Relaxed structures from a DFT study of Ti on Hf's site next to interstitial N in HfO2 (P21/c)

They can include metastable forms and reference structures, such as a clean host or a free molecule. Learned potentials proposed many of the starting structures, and made any amorphous part.

A periodic cell (Hf47NO96Ti, charge +2, net moment 1 μB), relaxed in HSE06:
145
Lattice="-4.2463 10.3485 -5.2284 4.2463 10.3485 5.2284 11.134 -5.1742 -5.2284" pbc="T T T"
Hf 7.774 7.535 -8.914
O 6.2 6.429 -7.948
O 6.696 3.912 -7.74
O 6.682 9.094 -7.727
O 8.555 1.679 -7.067
O 3.393 6.873 -7.03
O 8.516 6.896 -7.042
Hf 5.123 2.811 -6.754
Hf -0.026 7.968 -6.778
Hf 5.111 7.972 -6.746
Hf 7.341 0.21 -6.319
Hf 2.204 5.387 -6.304
Hf 7.332 5.382 -6.328
Hf 2.216 10.569 -6.323
Hf 7.346 10.589 -6.336
O 9.049 -0.896 -6.006
O 3.92 4.307 -5.997
O 9.032 4.286 -6.033
O 3.894 9.423 -5.97
O -1.182 9.479 -6.031
O 9.057 9.497 -6.043
O 10.89 1.338 -5.353
O 10.877 6.542 -5.351
O 10.918 11.68 -5.353
O 10.9 -3.839 -5.334
O 5.767 1.325 -5.346
O 0.649 6.518 -5.337
O 5.764 6.501 -5.327
O 0.648 11.678 -5.34
O 5.76 11.667 -5.34
O 6.241 3.843 -5.124
O 1.131 9.012 -5.106
O 6.245 9.024 -5.106
O 8.084 6.055 -4.455
O 8.085 0.894 -4.441
O -2.18 11.204 -4.415
O 2.959 11.209 -4.431
O 8.096 11.245 -4.443
O 2.951 6.079 -4.344
Hf 4.667 4.962 -4.151
Hf -0.466 10.138 -4.15
Hf 9.78 -0.2 -4.117
Hf 9.773 4.952 -4.11
Hf 4.673 10.138 -4.147
Hf 9.813 10.15 -4.149
Hf 9.797 15.306 -4.142
Hf 12.075 2.389 -3.751
Hf 6.896 2.375 -3.707
Hf 6.958 7.549 -3.744
Hf 12.031 7.548 -3.712
Hf 1.775 7.614 -3.74
Hf 1.774 12.716 -3.707
Hf 6.91 12.72 -3.696
Hf 12.039 12.718 -3.711
O 8.595 -1.684 -3.377
O 3.493 3.454 -3.421
O 8.591 3.478 -3.392
O -1.606 8.617 -3.416
O 8.632 8.647 -3.424
O -1.608 13.772 -3.45
O 3.481 13.797 -3.396
O 8.605 13.833 -3.389
O 3.573 8.599 -3.256
O 5.321 1.277 -2.729
O 10.462 1.271 -2.739
O 0.37 6.426 -2.696
O 10.457 6.432 -2.735
O 5.3 6.516 -2.704
O 0.184 11.612 -2.722
O 5.348 11.573 -2.718
O 10.466 11.609 -2.732
O 5.328 16.776 -2.725
O 5.789 -1.247 -2.5
O 0.653 3.884 -2.481
O 10.927 3.911 -2.494
O 5.796 3.966 -2.517
O 0.698 9.101 -2.494
O 5.863 9.058 -2.468
O 10.944 9.083 -2.503
O 0.687 14.262 -2.503
O 5.793 14.262 -2.479
O 12.781 6.84 -1.858
O 2.507 1.74 -1.79
O 7.651 1.691 -1.826
O 12.779 1.732 -1.835
O 7.653 6.87 -1.844
O 2.548 11.958 -1.839
O 7.653 12.073 -1.805
O 2.512 17.229 -1.844
Ti 4.582 7.953 -1.653
Hf -0.933 2.779 -1.521
Hf 4.241 2.808 -1.537
Hf 9.372 2.791 -1.529
O 2.592 7.076 -1.513
Hf -0.911 7.983 -1.516
Hf 9.373 7.97 -1.527
Hf 4.227 13.139 -1.523
Hf -0.917 13.185 -1.536
Hf 1.34 0.213 -1.073
Hf 6.49 5.38 -1.077
Hf 11.58 5.372 -1.084
Hf 1.206 10.631 -1.101
Hf 6.491 10.591 -1.066
Hf 1.346 15.735 -1.095
Hf 1.261 5.263 -1.017
O 3.073 4.374 -0.859
O 8.176 4.278 -0.779
O 13.299 4.286 -0.776
O 2.888 9.105 -0.788
O 8.174 9.463 -0.795
O 3.051 14.623 -0.784
N 2.235 7.947 -0.562
O 4.921 6.586 -0.194
O 10.009 6.495 -0.114
O 4.866 11.664 -0.107
O 5.283 9.036 0.02
O 0.228 3.841 0.115
O 5.357 3.845 0.103
O 10.492 3.836 0.127
O 10.493 9.012 0.114
O 0.161 9.091 0.132
O 0.242 14.204 0.11
O 5.367 14.19 0.133
O 0.249 19.368 0.104
O 2.107 11.21 0.719
O 7.192 6.036 0.803
O 12.342 6.074 0.785
O 7.189 11.215 0.813
O 2.111 16.41 0.785
O 2.002 5.898 0.885
Hf 8.921 4.949 1.097
Hf 3.788 4.955 1.084
Hf 8.931 10.131 1.087
Hf 3.827 10.167 1.145
Hf 3.804 15.308 1.093
Hf 11.148 7.541 1.533
Hf 6.014 7.552 1.499
Hf 6.028 12.729 1.542
O 7.725 8.637 1.797
O 2.606 13.811 1.817
O 2.61 8.705 1.855
O 4.445 6.435 2.457
O 4.448 11.587 2.513
O 4.949 9.097 2.705
Hf 3.353 7.981 3.705

A periodic cell (Hf47NO96Ti, charge +1), relaxed in HSE06:
145
Lattice="-4.2463 10.3485 -5.2284 4.2463 10.3485 5.2284 11.134 -5.1742 -5.2284" pbc="T T T"
Hf 7.776 7.543 -8.916
O 6.204 6.433 -7.942
O 6.688 3.913 -7.725
O 6.686 9.1 -7.727
O 8.547 1.688 -7.059
O 3.393 6.885 -7.022
O 8.516 6.897 -7.043
Hf -0.023 7.968 -6.777
Hf 5.107 2.806 -6.746
Hf 5.115 7.98 -6.742
Hf 7.338 0.211 -6.316
Hf 2.207 5.387 -6.302
Hf 7.333 5.389 -6.31
Hf 2.224 10.568 -6.322
Hf 7.346 10.594 -6.333
O 9.054 -0.888 -6.01
O 3.921 4.309 -6.001
O 9.05 4.295 -6.032
O 3.915 9.45 -5.996
O -1.19 9.478 -6.033
O 9.056 9.495 -6.038
O 10.906 1.348 -5.36
O 10.897 -3.831 -5.333
O 5.767 1.326 -5.341
O 0.642 6.514 -5.346
O 5.757 6.505 -5.322
O 10.865 6.535 -5.35
O 0.645 11.671 -5.345
O 5.771 11.674 -5.347
O 10.914 11.684 -5.346
O 6.239 3.845 -5.116
O 1.126 9.015 -5.12
O 6.249 9.025 -5.102
O 8.09 0.891 -4.44
O 8.077 6.054 -4.434
O -2.181 11.211 -4.416
O 2.955 11.204 -4.426
O 8.101 11.25 -4.446
O 2.924 6.041 -4.344
Hf -0.467 10.137 -4.156
Hf 9.792 -0.194 -4.124
Hf 4.668 4.968 -4.131
Hf 9.784 4.954 -4.125
Hf 4.67 10.108 -4.121
Hf 9.803 10.14 -4.143
Hf 9.794 15.307 -4.126
Hf 12.107 2.399 -3.751
Hf 6.896 2.376 -3.704
Hf 12.033 7.546 -3.712
Hf 1.783 7.619 -3.739
Hf 6.905 7.553 -3.699
Hf 1.779 12.713 -3.711
Hf 6.902 12.715 -3.695
Hf 12.029 12.717 -3.703
O 8.609 -1.687 -3.388
O 3.502 3.44 -3.424
O 8.603 3.474 -3.405
O -1.626 8.622 -3.422
O 3.56 8.569 -3.36
O 8.613 8.652 -3.412
O -1.615 13.786 -3.449
O 3.485 13.801 -3.403
O 8.602 13.829 -3.381
O 10.481 1.278 -2.75
O 5.323 1.268 -2.728
O 0.329 6.423 -2.709
O 10.461 6.433 -2.737
O 5.3 6.461 -2.695
O 0.178 11.621 -2.733
O 5.336 11.583 -2.726
O 10.459 11.604 -2.726
O 5.334 16.778 -2.728
O 5.794 -1.249 -2.503
O 0.663 3.894 -2.487
O 5.806 3.933 -2.511
O 10.933 3.919 -2.505
O 0.666 9.112 -2.519
O 10.941 9.086 -2.502
O 0.683 14.274 -2.506
O 5.795 14.264 -2.483
O 5.812 9.056 -2.45
O 2.504 1.738 -1.791
O 7.655 1.696 -1.827
O 12.793 1.727 -1.841
O 12.786 6.848 -1.85
O 7.662 6.866 -1.831
O 2.53 11.996 -1.836
O 7.641 12.052 -1.804
O 2.511 17.23 -1.834
O 2.519 7.134 -1.629
Ti 4.409 7.897 -1.552
Hf -0.922 2.792 -1.524
Hf 4.242 2.802 -1.534
Hf 9.38 2.793 -1.534
Hf -0.903 7.98 -1.531
Hf 9.368 7.972 -1.53
Hf 4.225 13.141 -1.528
Hf -0.916 13.186 -1.539
Hf 1.337 0.216 -1.074
Hf 6.489 5.376 -1.091
Hf 11.585 5.376 -1.084
Hf 1.21 10.627 -1.117
Hf 6.456 10.55 -1.083
Hf 1.342 15.739 -1.09
Hf 1.279 5.303 -1.039
O 3.08 4.378 -0.867
O 2.914 9.31 -0.924
O 8.189 4.274 -0.783
O 13.294 4.283 -0.753
O 8.169 9.458 -0.79
O 3.049 14.631 -0.788
N 2.742 7.979 -0.493
O 4.949 6.504 -0.168
O 10.019 6.498 -0.116
O 4.865 11.66 -0.117
O 5.36 3.827 0.103
O 10.503 3.839 0.123
O 0.241 3.856 0.107
O 5.279 9.01 0.085
O 10.494 9.015 0.114
O 0.218 9.059 0.103
O 0.238 14.2 0.111
O 5.363 14.183 0.126
O 0.243 19.374 0.119
O 2.097 11.23 0.721
O 7.211 6.039 0.802
O 12.342 6.074 0.795
O 7.178 11.2 0.814
O 2.101 16.406 0.793
O 2.025 5.928 0.852
Hf 3.805 4.962 1.075
Hf 8.926 4.951 1.091
Hf 8.92 10.13 1.086
Hf 3.823 10.178 1.133
Hf 3.806 15.312 1.09
Hf 6.013 7.544 1.5
Hf 11.151 7.548 1.534
Hf 6.034 12.724 1.532
O 7.728 8.631 1.802
O 2.607 13.817 1.819
O 2.587 8.764 1.898
O 4.439 6.445 2.465
O 4.448 11.595 2.506
O 4.944 9.1 2.726
Hf 3.359 7.995 3.715

A periodic cell (Hf47NO96Ti, charge -1), relaxed in HSE06:
145
Lattice="-4.2463 10.3485 -5.2284 4.2463 10.3485 5.2284 11.134 -5.1742 -5.2284" pbc="T T T"
Hf 7.788 7.551 -8.931
O 6.217 6.447 -7.945
O 6.678 3.915 -7.709
O 6.689 9.107 -7.725
O 8.537 1.698 -7.051
O 3.408 6.882 -7.052
O 8.531 6.881 -7.053
Hf -0.018 7.972 -6.769
Hf 5.115 7.987 -6.752
Hf 5.093 2.787 -6.739
Hf 7.347 0.209 -6.311
Hf 2.216 5.384 -6.328
Hf 7.337 5.397 -6.303
Hf 2.216 10.559 -6.315
Hf 7.339 10.582 -6.319
O 9.06 -0.89 -6.021
O 3.921 4.284 -6.017
O 9.046 4.29 -6.02
O -1.208 9.461 -6.026
O 3.925 9.466 -6.015
O 9.046 9.468 -6.012
O 10.913 1.343 -5.364
O 0.64 6.5 -5.356
O 10.894 -3.845 -5.339
O 5.783 1.325 -5.336
O 5.762 6.51 -5.343
O 10.865 6.524 -5.35
O 0.644 11.678 -5.346
O 5.769 11.675 -5.342
O 10.907 11.676 -5.324
O 6.235 3.844 -5.102
O 1.113 9.015 -5.123
O 6.245 9.024 -5.106
O 2.954 6.04 -4.473
O 8.103 0.89 -4.439
O 8.077 6.06 -4.432
O -2.164 11.237 -4.443
O 2.95 11.209 -4.419
O 8.1 11.248 -4.441
Hf -0.461 10.126 -4.155
Hf 9.821 -0.195 -4.143
Hf 4.667 4.961 -4.134
Hf 9.785 4.963 -4.131
Hf 4.666 10.099 -4.112
Hf 9.801 10.129 -4.135
Hf 9.791 15.305 -4.096
Hf 6.897 2.371 -3.697
Hf 12.094 2.428 -3.693
Hf 1.786 7.531 -3.73
Hf 12.039 7.529 -3.715
Hf 6.869 7.554 -3.679
Hf 1.776 12.726 -3.714
Hf 6.896 12.708 -3.683
Hf 12.025 12.715 -3.692
O 3.52 8.562 -3.452
O 8.62 -1.683 -3.403
O 3.477 3.476 -3.399
O 8.597 3.473 -3.406
O -1.649 8.647 -3.408
O 8.604 8.652 -3.403
O -1.639 13.832 -3.408
O 3.484 13.814 -3.412
O 8.591 13.828 -3.358
O 5.328 1.254 -2.727
O 10.485 1.286 -2.746
O 0.221 6.434 -2.733
O 5.328 6.417 -2.735
O 10.468 6.437 -2.74
O 0.189 11.614 -2.742
O 5.319 11.585 -2.724
O 10.457 11.601 -2.719
O 5.338 16.777 -2.738
O 5.812 -1.256 -2.498
O 0.676 3.916 -2.495
O 5.8 3.909 -2.495
O 10.892 3.929 -2.481
O 5.77 9.042 -2.48
O 0.667 9.09 -2.512
O 10.941 9.088 -2.501
O 0.68 14.277 -2.502
O 5.791 14.254 -2.493
O 2.606 6.796 -1.925
O 2.521 1.697 -1.821
O 7.649 1.696 -1.82
O 12.803 1.68 -1.83
O 12.795 6.847 -1.838
O 7.667 6.869 -1.829
O 7.638 12.032 -1.816
O 2.512 12.055 -1.837
O 2.523 17.221 -1.829
Ti 4.132 7.915 -1.59
Hf -0.887 2.793 -1.53
Hf 4.23 2.803 -1.529
Hf 9.356 2.806 -1.52
Hf -0.892 7.98 -1.525
Hf 9.364 7.977 -1.534
Hf 4.232 13.146 -1.52
Hf -0.906 13.175 -1.529
Hf 1.323 0.213 -1.097
Hf 1.347 5.395 -1.092
Hf 6.442 5.415 -1.099
Hf 11.599 5.378 -1.075
Hf 6.417 10.51 -1.077
Hf 1.276 10.604 -1.131
Hf 1.334 15.751 -1.092
N 3.146 9.494 -0.99
O 3.041 4.283 -0.785
O 8.165 4.288 -0.791
O 8.188 9.47 -0.801
O 3.039 14.635 -0.791
O 13.249 4.243 -0.647
O 4.909 6.523 -0.156
O 10.029 6.501 -0.124
O 3.027 8.389 -0.087
O 4.894 11.701 -0.105
O 0.247 3.849 0.113
O 5.362 3.846 0.112
O 10.484 3.84 0.131
O 0.231 9.049 0.114
O 10.501 9.018 0.113
O 0.239 14.194 0.115
O 5.361 14.198 0.117
O 0.235 19.378 0.138
O 5.49 9.087 0.182
O 2.08 11.234 0.728
O 2.079 6.054 0.799
O 7.209 6.062 0.787
O 12.344 6.083 0.804
O 7.231 11.25 0.79
O 2.091 16.41 0.794
Hf 3.787 10.081 1.045
Hf 3.803 4.982 1.077
Hf 8.91 4.959 1.078
Hf 8.913 10.134 1.08
Hf 3.796 15.305 1.087
Hf 6.006 7.562 1.497
Hf 11.154 7.558 1.527
Hf 6.017 12.705 1.521
O 7.75 8.634 1.819
O 2.61 13.812 1.819
O 2.436 8.891 2.121
O 4.432 6.449 2.489
O 4.456 11.581 2.497
O 4.915 9.057 2.746
Hf 3.34 8.013 3.748

A periodic cell (Hf47NO96Ti, charge +2, net moment 1 μB), relaxed in DD-r2SCAN (22% exact exchange):
145
Lattice="-4.2408 10.328 -5.2028 4.2408 10.328 5.2028 11.0645 -5.164 -5.2028" pbc="T T T"
Hf 7.71 7.526 -8.872
O 6.142 6.415 -7.906
O 6.647 3.906 -7.706
O 6.633 9.078 -7.695
O 8.477 1.697 -7.014
O 3.343 6.878 -6.979
O 8.439 6.904 -6.99
Hf 5.08 2.802 -6.72
Hf -0.043 7.949 -6.742
Hf 5.068 7.953 -6.715
Hf 7.284 0.206 -6.288
Hf 2.174 5.373 -6.275
Hf 7.277 5.369 -6.298
Hf 2.184 10.546 -6.293
Hf 7.29 10.563 -6.304
O 9.002 -0.874 -5.996
O 3.896 4.318 -5.984
O 8.987 4.301 -6.025
O 3.872 9.424 -5.959
O -1.18 9.481 -6.019
O 9.01 9.498 -6.03
O 10.825 -3.829 -5.304
O 5.716 1.325 -5.314
O 10.819 1.337 -5.322
O 0.624 6.505 -5.306
O 5.713 6.491 -5.298
O 10.802 6.529 -5.319
O 5.711 11.647 -5.311
O 0.622 11.657 -5.309
O 10.843 11.658 -5.32
O 6.202 3.834 -5.104
O 1.116 8.993 -5.086
O 6.207 9.005 -5.086
O 8.019 0.873 -4.402
O 8.014 6.021 -4.414
O -2.196 11.162 -4.375
O 2.918 11.17 -4.396
O 8.03 11.202 -4.402
O 2.912 6.049 -4.307
Hf 9.723 -0.197 -4.099
Hf 9.715 4.946 -4.09
Hf 4.634 4.955 -4.129
Hf -0.474 10.121 -4.129
Hf 4.639 10.122 -4.127
Hf 9.754 10.133 -4.127
Hf 9.739 15.28 -4.121
Hf 6.849 2.373 -3.689
Hf 11.999 2.388 -3.728
Hf 6.91 7.537 -3.727
Hf 11.96 7.536 -3.693
Hf 1.756 7.6 -3.722
Hf 1.752 12.693 -3.69
Hf 6.863 12.699 -3.679
Hf 11.967 12.696 -3.693
O -1.598 13.731 -3.451
O 8.558 -1.7 -3.38
O 3.48 3.427 -3.422
O 8.554 3.451 -3.395
O -1.592 8.578 -3.419
O 8.595 8.609 -3.426
O 3.467 13.751 -3.397
O 8.567 13.786 -3.389
O 3.55 8.575 -3.254
O 5.28 1.271 -2.71
O 10.396 1.266 -2.722
O 0.349 6.415 -2.677
O 10.392 6.417 -2.716
O 5.262 6.498 -2.687
O 5.308 11.549 -2.702
O 0.168 11.586 -2.703
O 10.4 11.584 -2.713
O 5.287 16.74 -2.707
O 5.76 -1.244 -2.493
O 0.65 3.881 -2.475
O 10.873 3.904 -2.486
O 5.767 3.958 -2.509
O 5.829 9.041 -2.462
O 0.695 9.083 -2.483
O 10.889 9.067 -2.496
O 0.683 14.236 -2.496
O 5.764 14.236 -2.473
O 7.594 1.708 -1.8
O 12.698 1.743 -1.808
O 2.475 1.757 -1.763
O 12.7 6.845 -1.832
O 7.596 6.878 -1.816
O 2.522 11.946 -1.818
O 7.594 12.07 -1.777
O 2.482 17.215 -1.816
Ti 4.551 7.935 -1.64
Hf -0.929 2.771 -1.514
Hf 4.216 2.8 -1.528
Hf 9.322 2.782 -1.521
O 2.575 7.062 -1.518
Hf -0.91 7.963 -1.509
Hf 9.324 7.951 -1.519
Hf 4.204 13.109 -1.516
Hf -0.915 13.157 -1.529
Hf 1.33 0.21 -1.068
Hf 6.452 5.367 -1.073
Hf 11.519 5.358 -1.078
Hf 1.195 10.606 -1.094
Hf 6.455 10.567 -1.064
Hf 1.334 15.7 -1.09
Hf 1.256 5.255 -1.019
O 3.069 4.384 -0.872
O 8.147 4.291 -0.794
O 13.245 4.295 -0.786
O 2.876 9.091 -0.79
O 8.146 9.465 -0.809
O 3.047 14.611 -0.797
N 2.226 7.93 -0.561
O 4.885 6.573 -0.186
O 9.953 6.485 -0.108
O 4.835 11.639 -0.105
O 5.263 9.014 0.017
O 0.235 3.831 0.109
O 5.336 3.836 0.097
O 10.446 3.827 0.122
O 10.448 8.993 0.109
O 0.165 9.07 0.13
O 0.247 14.172 0.105
O 5.347 14.159 0.127
O 0.254 19.327 0.099
O 2.088 11.174 0.729
O 7.142 6.004 0.816
O 12.27 6.043 0.799
O 7.14 11.17 0.826
O 2.088 16.357 0.799
O 1.99 5.883 0.888
Hf 8.881 4.944 1.092
Hf 3.775 4.952 1.077
Hf 3.811 10.147 1.14
Hf 8.891 10.114 1.083
Hf 3.791 15.281 1.089
Hf 5.988 7.54 1.493
Hf 11.095 7.53 1.525
Hf 6.001 12.706 1.532
O 7.707 8.6 1.771
O 2.611 8.673 1.837
O 2.613 13.765 1.792
O 4.425 6.421 2.453
O 4.427 11.563 2.505
O 4.939 9.081 2.688
Hf 3.349 7.962 3.689

A periodic cell (Hf47NO96Ti, charge +1), relaxed in DD-r2SCAN (22% exact exchange):
145
Lattice="-4.2408 10.328 -5.2028 4.2408 10.328 5.2028 11.0645 -5.164 -5.2028" pbc="T T T"
Hf 7.711 7.532 -8.876
O 6.145 6.418 -7.899
O 6.639 3.906 -7.692
O 6.637 9.083 -7.696
O 8.469 1.703 -7.007
O 3.342 6.889 -6.971
O 8.44 6.903 -6.993
Hf 5.063 2.796 -6.713
Hf -0.042 7.948 -6.743
Hf 5.072 7.96 -6.711
Hf 7.282 0.206 -6.286
Hf 2.176 5.372 -6.273
Hf 7.277 5.375 -6.281
Hf 2.192 10.543 -6.293
Hf 7.29 10.567 -6.303
O 9.005 -0.868 -6
O 3.897 4.318 -5.989
O 9.001 4.307 -6.023
O 3.892 9.448 -5.984
O -1.189 9.478 -6.022
O 9.008 9.493 -6.025
O 10.821 -3.824 -5.304
O 5.715 1.324 -5.31
O 10.835 1.345 -5.331
O 0.617 6.501 -5.316
O 5.706 6.494 -5.292
O 10.789 6.522 -5.319
O 0.619 11.649 -5.315
O 5.72 11.65 -5.317
O 10.838 11.66 -5.315
O 6.2 3.834 -5.096
O 1.111 8.994 -5.102
O 6.21 9.004 -5.083
O 8.024 0.869 -4.402
O 8.009 6.022 -4.396
O -2.197 11.169 -4.378
O 2.914 11.164 -4.391
O 8.035 11.208 -4.408
O 2.884 6.01 -4.308
Hf 9.735 -0.192 -4.106
Hf 9.725 4.946 -4.105
Hf 4.634 4.96 -4.111
Hf -0.476 10.119 -4.136
Hf 4.636 10.091 -4.102
Hf 9.744 10.122 -4.123
Hf 9.736 15.279 -4.105
Hf 6.85 2.373 -3.688
Hf 12.035 2.398 -3.733
Hf 6.859 7.54 -3.683
Hf 11.961 7.533 -3.695
Hf 1.761 7.603 -3.722
Hf 1.757 12.69 -3.695
Hf 6.856 12.692 -3.678
Hf 11.958 12.693 -3.686
O -1.605 13.743 -3.45
O 8.57 -1.704 -3.39
O 3.488 3.411 -3.427
O 8.564 3.446 -3.407
O 3.539 8.54 -3.357
O -1.613 8.583 -3.425
O 8.574 8.615 -3.412
O 3.471 13.753 -3.405
O 8.563 13.781 -3.38
O 5.282 1.261 -2.71
O 10.416 1.273 -2.734
O 0.307 6.411 -2.693
O 5.261 6.444 -2.679
O 10.395 6.417 -2.719
O 0.163 11.595 -2.716
O 5.296 11.557 -2.709
O 10.392 11.579 -2.708
O 5.293 16.741 -2.71
O 5.764 -1.246 -2.496
O 0.66 3.889 -2.482
O 5.775 3.926 -2.504
O 10.878 3.911 -2.498
O 0.663 9.093 -2.511
O 10.886 9.068 -2.496
O 0.68 14.245 -2.5
O 5.766 14.236 -2.477
O 5.778 9.038 -2.443
O 7.598 1.711 -1.803
O 12.714 1.737 -1.818
O 2.472 1.754 -1.766
O 7.605 6.87 -1.806
O 12.705 6.85 -1.825
O 2.503 11.982 -1.816
O 7.584 12.046 -1.777
O 2.479 17.213 -1.808
O 2.495 7.118 -1.625
Hf -0.918 2.782 -1.517
Hf 4.217 2.792 -1.527
Hf 9.331 2.782 -1.528
Ti 4.382 7.877 -1.543
Hf -0.902 7.96 -1.524
Hf 9.319 7.951 -1.522
Hf 4.202 13.11 -1.522
Hf -0.915 13.155 -1.532
Hf 1.325 0.212 -1.07
Hf 6.452 5.361 -1.088
Hf 11.524 5.36 -1.079
Hf 6.42 10.525 -1.079
Hf 1.199 10.601 -1.111
Hf 1.329 15.703 -1.087
Hf 1.273 5.293 -1.041
O 3.075 4.386 -0.881
O 2.898 9.294 -0.921
O 8.16 4.284 -0.799
O 13.238 4.29 -0.761
O 8.139 9.457 -0.804
O 3.043 14.617 -0.802
N 2.717 7.962 -0.487
O 4.918 6.491 -0.164
O 9.964 6.486 -0.111
O 4.834 11.637 -0.115
O 0.247 3.845 0.1
O 5.34 3.817 0.096
O 10.457 3.827 0.117
O 0.219 9.039 0.1
O 5.256 8.987 0.078
O 10.448 8.994 0.108
O 0.243 14.168 0.104
O 5.342 14.151 0.119
O 0.249 19.332 0.113
O 2.078 11.194 0.729
O 7.163 6.006 0.815
O 12.27 6.042 0.809
O 7.129 11.155 0.828
O 2.078 16.352 0.805
O 2.012 5.91 0.855
Hf 8.886 4.944 1.085
Hf 3.791 4.956 1.068
Hf 8.88 10.112 1.08
Hf 3.806 10.158 1.127
Hf 3.791 15.283 1.084
Hf 5.986 7.531 1.492
Hf 11.098 7.535 1.525
Hf 6.006 12.7 1.522
O 7.71 8.592 1.775
O 2.613 13.77 1.794
O 2.587 8.737 1.884
O 4.417 6.43 2.457
O 4.428 11.57 2.498
O 4.935 9.082 2.707
Hf 3.355 7.975 3.699

A periodic cell (Hf47NO96Ti, charge -1), relaxed in DD-r2SCAN (22% exact exchange):
145
Lattice="-4.2408 10.328 -5.2028 4.2408 10.328 5.2028 11.0645 -5.164 -5.2028" pbc="T T T"
Hf 7.721 7.539 -8.89
O 6.157 6.432 -7.902
O 6.629 3.907 -7.677
O 6.639 9.09 -7.695
O 8.461 1.712 -7.002
O 3.355 6.889 -7.001
O 8.455 6.885 -7.005
Hf 5.05 2.777 -6.707
Hf -0.037 7.951 -6.738
Hf 5.071 7.968 -6.72
Hf 7.291 0.203 -6.282
Hf 2.184 5.369 -6.301
Hf 7.28 5.382 -6.275
Hf 2.184 10.534 -6.287
Hf 7.283 10.556 -6.29
O 9.011 -0.872 -6.01
O 3.899 4.295 -6.009
O 8.996 4.3 -6.01
O -1.207 9.46 -6.016
O 3.902 9.468 -6.007
O 8.996 9.464 -5.999
O 10.818 -3.837 -5.309
O 5.732 1.322 -5.307
O 10.839 1.342 -5.335
O 0.613 6.488 -5.328
O 5.711 6.498 -5.313
O 10.79 6.511 -5.321
O 0.618 11.656 -5.318
O 5.717 11.651 -5.313
O 10.831 11.652 -5.294
O 6.195 3.833 -5.084
O 1.098 8.995 -5.106
O 6.205 9.003 -5.088
O 8.037 0.868 -4.402
O 2.911 6.006 -4.439
O 8.01 6.029 -4.396
O -2.179 11.196 -4.407
O 2.907 11.166 -4.382
O 8.034 11.205 -4.403
Hf 9.763 -0.192 -4.125
Hf 4.632 4.954 -4.116
Hf 9.725 4.956 -4.112
Hf -0.47 10.108 -4.137
Hf 4.631 10.082 -4.095
Hf 9.742 10.11 -4.116
Hf 9.732 15.276 -4.076
Hf 6.85 2.369 -3.682
Hf 12.024 2.429 -3.678
Hf 1.766 7.517 -3.716
Hf 6.823 7.541 -3.663
Hf 11.968 7.516 -3.7
Hf 1.754 12.703 -3.699
Hf 6.849 12.685 -3.667
Hf 11.954 12.692 -3.675
O 3.509 8.523 -3.459
O 8.581 -1.7 -3.405
O 3.462 3.449 -3.402
O 8.558 3.446 -3.408
O -1.638 8.61 -3.41
O 8.565 8.614 -3.404
O -1.631 13.79 -3.408
O 3.471 13.764 -3.415
O 8.553 13.778 -3.359
O 5.287 1.248 -2.712
O 10.419 1.281 -2.73
O 0.204 6.419 -2.717
O 5.286 6.404 -2.717
O 10.402 6.421 -2.723
O 0.172 11.587 -2.725
O 5.278 11.558 -2.708
O 10.391 11.574 -2.702
O 5.296 16.741 -2.723
O 5.781 -1.252 -2.493
O 0.671 3.909 -2.49
O 5.769 3.903 -2.49
O 10.836 3.921 -2.475
O 5.741 9.025 -2.475
O 0.664 9.07 -2.506
O 10.887 9.07 -2.496
O 0.675 14.25 -2.498
O 5.761 14.226 -2.488
O 2.581 6.791 -1.914
O 2.488 1.712 -1.797
O 7.591 1.712 -1.796
O 12.723 1.69 -1.808
O 12.716 6.846 -1.816
O 7.61 6.872 -1.805
O 2.48 12.048 -1.815
O 7.581 12.027 -1.79
O 2.491 17.204 -1.804
Ti 4.115 7.894 -1.585
Hf -0.885 2.782 -1.525
Hf 4.205 2.793 -1.523
Hf 9.307 2.795 -1.515
Hf -0.891 7.96 -1.519
Hf 9.315 7.956 -1.528
Hf -0.904 13.145 -1.524
Hf 4.207 13.114 -1.514
Hf 1.311 0.208 -1.094
Hf 1.336 5.382 -1.091
Hf 6.406 5.399 -1.096
Hf 11.537 5.362 -1.071
Hf 6.383 10.486 -1.076
Hf 1.265 10.577 -1.128
Hf 1.321 15.715 -1.089
N 3.139 9.488 -1.005
O 3.034 4.289 -0.797
O 8.136 4.298 -0.806
O 8.158 9.468 -0.816
O 3.034 14.622 -0.807
O 13.193 4.248 -0.653
O 4.877 6.51 -0.153
O 9.973 6.488 -0.12
O 3.001 8.384 -0.098
O 4.864 11.677 -0.102
O 0.253 3.839 0.106
O 5.342 3.836 0.104
O 10.438 3.828 0.123
O 0.232 9.03 0.108
O 10.455 8.997 0.105
O 0.245 14.163 0.107
O 5.34 14.166 0.109
O 0.242 19.337 0.131
O 5.462 9.057 0.168
O 2.062 11.196 0.732
O 2.066 6.038 0.8
O 7.16 6.027 0.8
O 12.271 6.051 0.818
O 7.182 11.206 0.803
O 2.069 16.358 0.805
Hf 3.771 10.061 1.036
Hf 3.789 4.976 1.069
Hf 8.871 4.95 1.071
Hf 8.873 10.115 1.073
Hf 3.782 15.276 1.08
Hf 5.979 7.547 1.488
Hf 11.101 7.545 1.518
Hf 5.989 12.682 1.511
O 7.729 8.596 1.79
O 2.615 13.765 1.792
O 2.435 8.867 2.109
O 4.409 6.435 2.479
O 4.433 11.555 2.487
O 4.905 9.04 2.723
Hf 3.337 7.993 3.73
